Relaxed structures: I4/mcm V5Si3(101) on C2/m Nb6C5(11-1)

2 cells of V5Si3(101) on 3 of Nb6C5(11-1), with [1-1-1] along [112]; the film is strained by +1.2% and +0.2% in the plane and −0.4% along its normal. The learned potential PET-MAD placed the film on the substrate, for up to three pairs of terminations. DFT then relaxed up to 6 Å on each side of the interface, with the rest of the substrate held and the rest of the film rigid, and the same atoms of each slab alone.

The interface (45 C, 54 Nb, 36 Si and 60 V atoms), relaxed in r2SCAN+rVV10:
195
Lattice="3.6518 6.0354 0 -12.7635 6.0354 0 0 0 38.4" pbc="T T F"
Nb -10.839 6.594 7.516
Nb -5.367 6.594 7.516
Nb 0.105 6.594 7.516
Nb -4.459 3.585 7.563
Nb 1.013 3.585 7.563
Nb -6.279 9.621 7.563
C -2.7 2.477 7.938
C -9.073 5.474 7.929
C -3.602 5.474 7.929
C 1.87 5.474 7.929
C -9.992 8.512 7.938
C -4.52 8.512 7.938
Nb -7.313 4.371 8.694
Nb -1.842 4.371 8.694
Nb -9.133 10.406 8.694
Nb -0.989 1.333 8.774
Nb -8.28 7.369 8.774
Nb -2.809 7.369 8.774
C -5.483 3.283 9.337
C -0.011 3.283 9.337
C -11.835 6.293 9.337
C -6.363 6.293 9.337
C -0.891 6.293 9.337
C -7.303 9.319 9.337
Nb -3.681 2.151 10.037
Nb -10.973 8.187 10.037
Nb -5.501 8.187 10.037
Nb -10.104 5.2 10.051
Nb -4.632 5.2 10.051
Nb 0.84 5.2 10.051
C -1.814 1.085 10.682
C -9.106 7.12 10.682
C -3.634 7.121 10.682
Nb -6.301 3.012 11.356
Nb -0.829 3.012 11.356
Nb -12.716 6.059 11.394
Nb -7.244 6.059 11.394
Nb -1.773 6.059 11.394
Nb -8.121 9.047 11.356
C 0.9 1.902 12.046
C -6.392 7.938 12.046
C -0.92 7.938 12.046
C -5.46 4.931 12.058
C 0.012 4.932 12.058
C -7.279 10.967 12.058
Nb -9.965 6.869 12.604
Nb -4.493 6.869 12.604
Nb 0.978 6.869 12.604
Nb -3.684 3.818 12.828
Nb 1.788 3.818 12.828
Nb -5.504 9.853 12.828
C -1.825 2.733 13.403
C -2.736 5.741 13.381
C -8.193 5.755 13.367
C 2.734 5.75 13.389
C -9.095 8.786 13.373
C -3.636 8.77 13.399
Nb -0.112 1.651 14.039
Nb -6.435 4.586 13.999
Nb -0.98 4.59 13.998
Nb -7.386 7.701 14.033
Nb -1.936 7.669 14.044
Nb -8.259 10.641 13.982
C 0.91 3.573 14.736
C -6.369 9.624 14.741
C -4.576 3.527 14.754
Nb -3.565 5.44 15.431
Nb -8.992 5.487 15.387
Nb 1.918 5.484 15.428
Nb -9.968 8.57 15.449
Nb -2.719 2.469 15.48
Nb -4.507 8.567 15.5
C -0.909 1.361 16.093
C -1.871 4.318 16.099
C -7.301 4.403 16.096
C -8.179 7.447 16.072
C -2.734 7.363 16.087
C -9.11 10.442 16.067
Nb 0.041 3.296 16.634
Nb -5.457 3.255 16.68
Nb -7.216 9.394 16.677
Nb -11.839 6.305 16.835
Nb -6.368 6.388 16.762
Nb -0.961 6.187 16.906
C -9.995 5.24 17.432
C -4.56 5.195 17.369
C -10.892 8.283 17.361
C -3.785 2.058 17.543
C 0.911 5.208 17.519
C -5.451 8.305 17.524
Nb -9.103 7.103 17.993
Nb -3.666 7.074 18.029
Nb -10.065 10.217 18.049
Nb -1.859 1.092 18.053
Nb -2.904 3.981 18.085
Nb -8.272 4.217 18.096
C -7.151 6.264 18.636
C -1.784 5.738 18.8
C -12.529 6.114 18.771
V 1.017 2.14 19.104
V -5.453 5.301 19.15
V -1.196 7.486 19.356
V -6.187 7.954 19.46
V 0.215 5.002 19.58
V -7.923 10.084 19.588
Si -1.082 2.913 20.002
Si -11.029 6.28 20.238
V -3.363 9.308 20.246
Si -4.554 3.515 20.326
Si -7.512 5.761 20.386
V 2.866 6.355 20.421
V -2.594 4.987 20.518
V -9.123 7.889 20.578
Si -3.988 7.006 20.655
Si -10.36 9.965 20.657
V -2.95 1.765 21.039
V -9.468 4.606 21.061
V 0.894 2.256 21.7
V -5.437 5.36 21.767
Si -0.911 6.196 21.955
Si -7.397 9.089 21.963
V -2.143 8.37 22.222
V 1.242 5.194 22.337
V -5.155 8.25 22.319
V -8.592 11.335 22.288
Si -3.694 3.718 22.418
Si -10.156 6.637 22.408
V -1.201 3.759 22.497
V -7.633 6.714 22.584
Si -7.388 4.204 22.717
Si -1.018 1.2 22.822
V -3.202 6.068 23.107
V -9.652 9.017 23.104
V -3.242 1.655 23.732
V -9.608 4.619 23.731
Si 0.891 3.436 24.095
Si -5.463 6.491 24.121
V -5.225 3.982 24.376
V -11.625 6.984 24.39
V -4.109 8.527 24.449
Si -2.719 4.008 24.476
V 2.256 5.466 24.474
Si -9.14 6.997 24.485
V -0.628 5.359 24.568
V -7.036 8.374 24.571
Si -1.812 7.566 24.821
Si -8.194 10.584 24.821
V -1.026 2.292 25.206
V -7.408 5.31 25.206
V -3.436 5.995 25.828
V -9.818 9.013 25.828
Si 1.006 6.761 26.218
Si -5.376 9.779 26.218
V -3.834 2.928 26.432
V -10.215 5.946 26.432
Si -1.711 4.288 26.543
V 3.293 5.824 26.548
Si -8.092 7.306 26.543
V -3.089 8.842 26.548
V 0.789 4.316 26.646
V -5.593 7.333 26.646
Si 1.021 1.84 26.921
Si -5.361 4.857 26.921
V -1.252 6.651 27.254
V -7.633 9.669 27.254
V -1.219 2.263 27.924
V -7.601 5.28 27.924
Si -3.506 7.045 28.228
Si -9.887 10.063 28.228
V -3.204 4.555 28.488
V -9.585 7.572 28.488
Si -0.678 4.623 28.636
Si -7.06 7.641 28.636
V -5.731 3.093 28.677
V 1.398 5.951 28.744
V -12.112 6.111 28.677
V -4.984 8.969 28.744
Si -3.486 2.105 28.919
Si -9.868 5.122 28.919
V 0.963 2.902 29.459
V -5.418 5.92 29.459
V -1.533 6.602 29.915
V -7.915 9.62 29.915
Si -0.726 1.303 30.35
Si -7.107 4.32 30.35
V -1.897 3.548 30.402
V -8.279 6.566 30.402
V 2.761 4.837 30.634
V -3.621 7.855 30.634
V -4.772 3.362 30.666
V -11.154 6.38 30.666
Si 0.23 4.931 30.812
Si -6.152 7.949 30.812
Si -3.434 5.381 30.93
Si -9.816 8.399 30.93

The strained slab of I4/mcm V5Si3(101) alone (36 Si and 60 V atoms), relaxed in r2SCAN+rVV10:
96
Lattice="3.6518 6.0354 0 -12.7635 6.0354 0 0 0 25.6" pbc="T T F"
V 1.18 2.537 6.987
V -5.202 5.554 6.987
V -1.415 6.931 7.508
V -7.796 9.948 7.507
Si -1.125 2.863 7.645
Si -7.507 5.881 7.645
Si -4.642 3.339 7.704
Si -11.024 6.356 7.704
V -0.762 0.436 8.029
V -7.143 3.454 8.029
V 0.182 4.938 7.979
V -6.2 7.955 7.979
V -2.586 4.782 8.261
Si -3.765 7.011 8.323
V -8.968 7.799 8.261
Si -10.146 10.028 8.323
V -3.024 1.659 8.748
V -9.406 4.677 8.747
V 0.972 2.337 9.286
V -5.41 5.354 9.286
Si -0.945 6.146 9.846
Si -7.328 9.164 9.846
V -2.148 8.369 9.879
V -8.53 11.387 9.88
Si -3.749 3.653 10.043
V 1.31 5.197 10.033
Si -10.13 6.671 10.043
V -5.072 8.215 10.033
V -1.229 3.711 10.2
V -7.611 6.729 10.2
Si -0.955 1.216 10.462
Si -7.337 4.234 10.462
V -3.231 6.024 10.797
V -9.613 9.042 10.797
V -3.187 1.637 11.447
V -9.569 4.654 11.447
Si 0.926 3.443 11.785
Si -5.456 6.461 11.785
V -5.204 3.973 12.074
Si -2.713 3.995 12.148
V -11.585 6.991 12.074
Si -9.095 7.013 12.148
V 2.308 5.489 12.165
V -4.074 8.507 12.165
V -0.597 5.36 12.287
V -6.978 8.378 12.287
Si -1.782 7.563 12.503
Si -8.164 10.581 12.503
V -0.996 2.289 12.887
V -7.378 5.307 12.887
V -3.406 5.992 13.51
V -9.788 9.01 13.51
Si 1.036 6.758 13.9
Si -5.346 9.776 13.9
V -3.804 2.925 14.114
V -10.186 5.943 14.114
Si -1.681 4.285 14.225
V 3.323 5.821 14.23
Si -8.063 7.303 14.225
V -3.059 8.839 14.23
V 0.819 4.312 14.328
V -5.563 7.33 14.328
Si 1.051 1.837 14.603
Si -5.331 4.854 14.603
V -1.222 6.648 14.936
V -7.603 9.666 14.936
V -1.189 2.26 15.606
V -7.571 5.277 15.606
Si -3.476 7.042 15.91
Si -9.857 10.06 15.91
V -3.174 4.552 16.17
V -9.556 7.569 16.17
Si -0.648 4.62 16.318
Si -7.03 7.638 16.318
V -5.701 3.09 16.359
V 1.427 5.948 16.426
V -12.082 6.108 16.359
V -4.954 8.966 16.426
Si -3.456 2.102 16.601
Si -9.838 5.12 16.601
V 0.993 2.899 17.141
V -5.389 5.917 17.141
V -1.504 6.599 17.597
V -7.885 9.617 17.597
Si -0.696 1.3 18.032
Si -7.077 4.317 18.032
V -1.867 3.545 18.084
V -8.249 6.563 18.084
V -4.742 3.359 18.348
V 2.791 4.834 18.316
V -11.124 6.377 18.348
V -3.591 7.852 18.316
Si 0.26 4.928 18.494
Si -6.122 7.946 18.494
Si -3.404 5.378 18.612
Si -9.786 8.396 18.612

The interface (45 C, 54 Nb, 36 Si and 60 V atoms), relaxed in r2SCAN+rVV10:
195
Lattice="3.6518 6.0354 0 -12.7635 6.0354 0 0 0 38.4" pbc="T T F"
C -6.12 4.699 7.215
C -0.649 4.699 7.215
C -7.94 10.735 7.215
Nb -10.825 6.507 7.919
Nb -5.353 6.507 7.919
Nb 0.119 6.507 7.919
Nb -4.469 3.648 7.963
Nb 1.002 3.648 7.963
Nb -6.289 9.684 7.963
C -2.687 2.436 8.365
C -9.081 5.488 8.445
C -3.61 5.487 8.445
C 1.862 5.488 8.445
C -9.978 8.472 8.365
C -4.506 8.472 8.365
Nb -7.204 4.37 8.897
Nb -1.732 4.37 8.897
Nb -9.024 10.405 8.897
Nb -0.987 1.337 9.249
Nb -8.278 7.373 9.249
Nb -2.806 7.373 9.249
C -5.447 3.286 9.777
C 0.025 3.286 9.777
C -11.81 6.293 9.782
C -6.338 6.294 9.782
C -0.866 6.294 9.782
C -7.267 9.322 9.777
Nb -3.675 2.129 10.467
Nb -10.096 5.211 10.534
Nb -4.624 5.211 10.534
Nb 0.848 5.211 10.534
Nb -10.967 8.165 10.467
Nb -5.495 8.165 10.467
C -1.795 1.092 11.143
C -9.087 7.127 11.143
C -3.615 7.127 11.143
Nb -6.267 3.001 11.827
Nb -0.795 3.001 11.827
Nb -8.087 9.037 11.827
Nb -12.7 6.082 11.878
Nb -7.228 6.082 11.878
Nb -1.756 6.082 11.878
C 0.923 1.913 12.503
C -5.44 4.936 12.513
C 0.032 4.936 12.513
C -6.369 7.948 12.503
C -0.897 7.948 12.503
C -7.26 10.971 12.513
Nb -9.965 6.869 13.068
Nb -4.493 6.869 13.068
Nb 0.978 6.869 13.068
Nb -3.684 3.818 13.291
Nb 1.788 3.818 13.291
Nb -5.504 9.853 13.291
C -2.731 5.749 13.848
C 2.75 5.755 13.832
C -3.611 8.778 13.838
C -1.803 2.747 13.854
C -8.201 5.756 13.854
C -9.095 8.779 13.853
Nb -0.092 1.651 14.498
Nb -6.43 4.596 14.451
Nb -0.955 4.601 14.471
Nb -7.387 7.685 14.51
Nb -1.901 7.674 14.515
Nb -8.25 10.636 14.47
C -4.575 3.566 15.206
C 0.898 3.565 15.214
C -6.38 9.593 15.203
Nb -2.704 2.522 15.91
Nb -9.024 5.488 15.884
Nb -3.565 5.465 15.873
Nb 1.926 5.472 15.878
Nb -9.997 8.542 15.887
Nb -4.507 8.543 15.902
C -0.903 1.366 16.508
C -7.297 4.393 16.486
C -1.857 4.388 16.549
C -9.122 10.416 16.541
C -8.205 7.408 16.569
C -2.739 7.397 16.561
Nb -5.433 3.292 17.143
Nb -7.258 9.369 17.129
Nb 0.028 3.286 17.163
Nb -11.858 6.304 17.27
Nb -0.976 6.321 17.34
Nb -6.471 6.272 17.437
C 0.965 5.229 17.799
C -5.444 8.237 17.805
C -4.643 5.15 17.949
C -3.675 2.199 17.964
C -10.044 5.221 17.956
C -11.032 8.181 17.951
Nb -1.863 1.115 18.404
Nb -3.752 7.02 18.445
Nb -8.214 4.142 18.454
Nb -2.86 4.107 18.518
Nb -9.25 7.136 18.468
Nb -10.107 10.044 18.477
V 0.278 5.285 19.63
V -6.103 8.391 19.64
V 0.502 1.074 19.86
V -5.831 4.157 19.878
V -0.523 8.005 20.089
V -6.929 10.987 20.063
Si -1.921 5.989 20.198
Si -8.317 8.962 20.299
Si 1.02 3.31 20.583
V -1.41 3.368 20.591
V -7.792 6.385 20.55
Si -5.368 6.39 20.571
V 2.961 4.911 20.903
V -3.409 7.952 20.891
Si -1.901 0.979 20.997
Si -8.261 4.018 21.027
V -3.724 4.717 21.336
V -10.111 7.706 21.376
V 0.212 5.315 22.051
V -6.162 8.352 22.068
Si -5.313 3.11 22.264
Si -11.71 6.108 22.266
V -3.116 2.203 22.643
V -0.162 2.281 22.589
V -6.528 5.319 22.568
Si 1.917 3.648 22.722
V -9.505 5.225 22.652
Si -4.452 6.677 22.712
V -1.948 6.723 22.81
V -8.333 9.73 22.842
Si -1.727 4.204 23.062
Si -8.103 7.218 23.055
V 2.43 6.03 23.426
V -3.943 9.049 23.425
V -3.942 4.638 24.03
V -10.32 7.655 24.033
Si 0.191 6.471 24.411
Si -6.184 9.492 24.421
V 0.44 3.969 24.695
V -5.937 6.989 24.691
V -2.09 2.467 24.776
V -8.47 5.489 24.774
Si -3.439 7 24.779
Si -9.828 10.018 24.785
V -1.347 8.369 24.869
V -7.733 11.383 24.874
Si 0.211 1.525 25.125
Si -6.17 4.542 25.125
V -1.733 5.304 25.51
V -8.115 8.322 25.51
V 2.239 5.989 26.133
V -4.143 9.007 26.133
Si -3.353 3.738 26.523
Si -9.735 6.755 26.523
V -4.54 5.94 26.736
V -10.922 8.958 26.736
Si -2.417 7.3 26.848
Si -8.799 10.318 26.848
V -1.065 2.801 26.853
V -7.447 5.818 26.853
V 0.082 7.327 26.951
V -6.299 10.345 26.951
Si 0.314 4.851 27.226
Si -6.067 7.869 27.226
V -5.61 3.627 27.558
V -11.992 6.645 27.558
V -1.925 5.274 28.229
V -8.307 8.292 28.229
Si -1.482 1.004 28.533
Si -7.864 4.022 28.533
V 2.471 4.549 28.793
V -3.91 7.567 28.793
Si -1.385 7.635 28.941
Si -7.767 10.652 28.941
V -2.961 2.927 29.048
V -0.056 3.087 28.982
V -9.343 5.945 29.048
V -6.437 6.105 28.982
Si -4.192 5.117 29.224
Si -10.574 8.134 29.224
V 0.257 5.914 29.764
V -6.125 8.932 29.764
V -5.892 3.578 30.22
V -12.274 6.596 30.22
Si -1.432 4.315 30.655
V -2.604 6.56 30.707
Si -7.814 7.332 30.655
V -8.985 9.578 30.707
V -1.598 1.813 30.939
V -7.979 4.831 30.939
V 0.903 3.356 30.971
V -5.479 6.374 30.971
Si -0.477 7.943 31.117
Si -6.859 10.96 31.117
Si 2.241 5.375 31.235
Si -4.141 8.393 31.235

The interface (45 C, 54 Nb, 36 Si and 60 V atoms), relaxed in r2SCAN+rVV10:
195
Lattice="3.6518 6.0354 0 -12.7635 6.0354 0 0 0 38.4" pbc="T T F"
C -6.12 4.699 7.251
C -0.649 4.699 7.251
C -7.94 10.735 7.251
Nb -4.469 3.648 8
Nb 1.002 3.648 8
Nb -10.825 6.507 7.956
Nb -5.353 6.507 7.956
Nb 0.119 6.507 7.956
Nb -6.289 9.684 8
C -2.687 2.436 8.401
C -9.978 8.472 8.401
C -4.506 8.472 8.401
C -9.081 5.488 8.482
C -3.61 5.487 8.482
C 1.862 5.488 8.482
Nb -7.204 4.37 8.934
Nb -1.732 4.37 8.934
Nb -9.024 10.405 8.934
Nb -0.987 1.337 9.286
Nb -8.278 7.373 9.286
Nb -2.806 7.373 9.286
C -5.447 3.286 9.813
C 0.025 3.286 9.813
C -11.81 6.293 9.818
C -6.338 6.294 9.818
C -0.866 6.294 9.818
C -7.267 9.322 9.813
Nb -3.675 2.129 10.504
Nb -10.967 8.165 10.504
Nb -5.495 8.165 10.504
Nb -10.096 5.211 10.571
Nb -4.624 5.211 10.571
Nb 0.848 5.211 10.571
C -1.795 1.092 11.18
C -9.087 7.127 11.18
C -3.615 7.127 11.18
Nb -6.267 3.001 11.863
Nb -0.795 3.001 11.863
Nb -12.7 6.082 11.914
Nb -7.228 6.082 11.914
Nb -1.756 6.082 11.914
Nb -8.087 9.037 11.863
C 0.923 1.913 12.54
C -5.44 4.936 12.549
C 0.032 4.936 12.549
C -6.369 7.948 12.54
C -0.897 7.948 12.54
C -7.26 10.971 12.549
Nb -9.965 6.869 13.104
Nb -4.493 6.869 13.104
Nb 0.978 6.869 13.104
Nb -3.684 3.818 13.328
Nb 1.788 3.818 13.328
Nb -5.504 9.853 13.328
C -1.809 2.746 13.895
C -8.201 5.753 13.89
C -2.728 5.756 13.88
C 2.751 5.752 13.863
C -9.086 8.78 13.881
C -3.611 8.783 13.874
Nb -6.432 4.604 14.508
Nb -0.966 4.598 14.493
Nb -7.38 7.68 14.548
Nb -1.902 7.685 14.543
Nb -8.237 10.637 14.507
Nb -0.104 1.647 14.556
C -4.573 3.562 15.244
C 0.89 3.561 15.235
C -6.382 9.599 15.246
Nb -9.029 5.477 15.944
Nb -3.569 5.473 15.888
Nb 1.926 5.468 15.887
Nb -10.013 8.533 15.903
Nb -4.501 8.552 15.913
Nb -2.702 2.51 15.975
C -9.123 10.404 16.54
C -0.926 1.349 16.594
C -7.322 4.381 16.594
C -1.851 4.401 16.565
C -8.215 7.415 16.578
C -2.71 7.393 16.568
Nb -5.44 3.278 17.184
Nb 0.012 3.338 17.176
Nb -7.226 9.334 17.203
Nb -11.888 6.263 17.346
Nb -6.471 6.326 17.41
Nb -0.92 6.31 17.39
C 0.927 5.217 17.839
C -4.669 5.179 17.921
C -11.06 8.197 17.914
C -5.47 8.223 17.851
C -3.625 2.215 18.019
C -10.016 5.224 18.012
Nb -3.749 7.029 18.413
Nb -9.267 7.194 18.445
Nb -10.117 10.035 18.445
Nb -1.884 1.012 18.493
Nb -2.874 4.189 18.502
Nb -8.286 4.044 18.554
V 0.756 1.78 19.757
V -5.606 4.77 19.77
Si -1.615 6.221 20.022
V -4.074 2.379 20.137
Si -7.981 9.228 20.058
V -10.432 5.407 20.171
Si 1.07 4.104 20.393
Si -5.334 7.113 20.372
V -1.303 3.749 20.516
V -7.702 6.742 20.475
V -3.099 8.347 20.608
V -9.453 11.371 20.584
Si -1.465 1.441 21.026
Si -7.839 4.458 21.053
V -3.585 5.297 21.192
V -9.964 8.309 21.202
V -6.007 8.984 21.747
V 0.372 5.963 21.76
Si -5.172 3.678 22.107
Si -11.564 6.703 22.106
V -2.92 2.765 22.439
V 0.075 2.904 22.446
V -9.315 5.784 22.436
V -6.308 5.918 22.446
Si 2.117 4.28 22.502
Si -4.277 7.289 22.501
V -1.759 7.273 22.563
V -8.129 10.297 22.574
Si -1.511 4.781 22.907
Si -7.894 7.798 22.888
V -1.018 0.56 23.324
V -7.394 3.567 23.324
V -3.756 5.209 23.844
V -10.132 8.234 23.844
Si 0.372 7.033 24.209
Si -6.005 10.051 24.209
V 0.639 4.554 24.518
V -5.748 7.57 24.513
V -1.905 3.023 24.602
V -8.285 6.047 24.601
Si -3.236 7.545 24.588
Si -9.615 10.57 24.59
V -4.806 2.901 24.687
V -11.182 5.921 24.693
Si 0.395 2.102 24.943
Si -5.989 5.118 24.944
V -1.532 5.865 25.335
V -7.914 8.883 25.335
V 2.44 6.55 25.957
V -3.942 9.568 25.957
Si -3.155 4.294 26.343
Si -9.537 7.312 26.343
V 2.035 3.483 26.541
V -4.347 6.501 26.541
V -0.863 3.357 26.68
V -7.245 6.375 26.68
Si -2.21 7.852 26.671
Si -8.592 10.87 26.671
V -3.367 1.848 26.773
V -9.749 4.866 26.773
Si 0.507 5.407 27.053
Si -5.875 8.424 27.053
V -5.418 4.187 27.362
V -11.8 7.205 27.362
V -1.71 5.841 28.084
V -8.091 8.859 28.084
Si -1.273 1.579 28.374
Si -7.655 4.596 28.374
V 2.657 5.125 28.576
V -3.724 8.142 28.576
V 0.126 3.649 28.834
V -6.256 6.667 28.834
Si -1.187 8.205 28.762
Si -7.569 11.223 28.762
V -2.787 3.509 28.936
Si -4.024 5.699 28.942
V -9.169 6.526 28.936
Si -10.405 8.717 28.942
V 0.46 6.513 29.572
V -5.922 9.53 29.572
V -5.593 4.136 30.066
V -11.975 7.154 30.066
V -2.442 7.066 30.493
V -8.823 10.084 30.493
Si -1.111 4.899 30.591
Si -7.493 7.916 30.591
V -1.461 2.456 30.763
V 1.276 3.84 30.833
V -7.843 5.474 30.763
V -5.105 6.858 30.833
Si -3.94 2.404 31.031
Si -10.321 5.422 31.031
Si 2.463 5.987 31.018
Si -3.918 9.005 31.018
V -3.469 4.807 31.193
V -9.851 7.825 31.193

The strained slab of I4/mcm V5Si3(101) alone (36 Si and 60 V atoms), relaxed in r2SCAN+rVV10:
96
Lattice="3.6518 6.0354 0 -12.7635 6.0354 0 0 0 25.6" pbc="T T F"
V 0.663 1.57 7.257
V -5.718 4.587 7.257
Si 1.166 3.969 7.354
Si -1.559 6.379 7.403
Si -5.215 6.986 7.354
Si -7.94 9.397 7.403
V -4.079 2.528 7.583
V -10.46 5.545 7.583
V -1.304 3.871 7.673
V -7.686 6.889 7.673
Si -1.678 1.439 7.847
Si -8.06 4.457 7.847
V -3.039 8.309 7.886
V -9.42 11.326 7.886
V -3.564 5.26 8.363
V -9.946 8.278 8.363
V 0.424 5.886 8.849
V -5.958 8.903 8.849
V 0.013 2.892 9.486
Si -5.115 3.717 9.494
V -6.369 5.91 9.487
Si -11.497 6.734 9.494
V -2.88 2.749 9.582
Si 2.073 4.213 9.645
V -9.261 5.766 9.582
Si -4.308 7.231 9.645
V -1.78 7.316 9.807
V -8.162 10.334 9.807
Si -1.493 4.816 10.057
Si -7.875 7.833 10.057
V -1.057 0.547 10.331
V -7.439 3.564 10.331
V -3.717 5.235 11.063
V -10.099 8.253 11.064
Si 0.38 7.031 11.357
Si -6.002 10.049 11.357
V 0.623 4.556 11.672
V -5.758 7.574 11.672
Si -3.268 7.598 11.743
Si -9.65 10.615 11.743
V -1.917 3.042 11.768
V -8.299 6.059 11.768
V -4.797 2.914 11.889
V -11.179 5.932 11.889
Si 0.365 2.104 12.05
Si -6.017 5.121 12.05
V -1.542 5.875 12.492
V -7.924 8.893 12.492
V 2.43 6.56 13.115
V -3.952 9.578 13.115
Si -3.165 4.304 13.5
Si -9.547 7.322 13.5
V 2.024 3.493 13.699
V -4.357 6.511 13.699
V -0.873 3.367 13.837
V -7.255 6.385 13.837
Si -2.22 7.862 13.828
Si -8.602 10.88 13.828
V -3.377 1.858 13.93
V -9.759 4.876 13.93
Si 0.497 5.417 14.21
Si -5.885 8.434 14.21
V -5.428 4.197 14.52
V -11.81 7.215 14.52
V -1.72 5.851 15.242
V -8.102 8.869 15.242
Si -1.283 1.589 15.532
Si -7.665 4.606 15.532
V 2.647 5.135 15.734
V -3.735 8.152 15.734
Si -1.197 8.215 15.92
Si -7.579 11.233 15.92
V 0.116 3.659 15.991
V -6.266 6.677 15.991
V -2.798 3.519 16.093
Si -4.034 5.709 16.099
V -9.179 6.536 16.093
Si -10.416 8.727 16.099
V 0.45 6.523 16.729
V -5.932 9.54 16.729
V -5.603 4.146 17.223
V -11.985 7.164 17.223
Si -1.121 4.909 17.749
V -2.452 7.076 17.65
Si -7.503 7.926 17.749
V -8.834 10.094 17.65
V -1.471 2.466 17.92
V -7.853 5.484 17.92
V 1.266 3.85 17.99
V -5.116 6.868 17.99
Si -3.95 2.414 18.189
Si -10.332 5.432 18.189
Si 2.453 5.997 18.175
Si -3.929 9.015 18.175
V -3.48 4.817 18.351
V -9.861 7.835 18.351
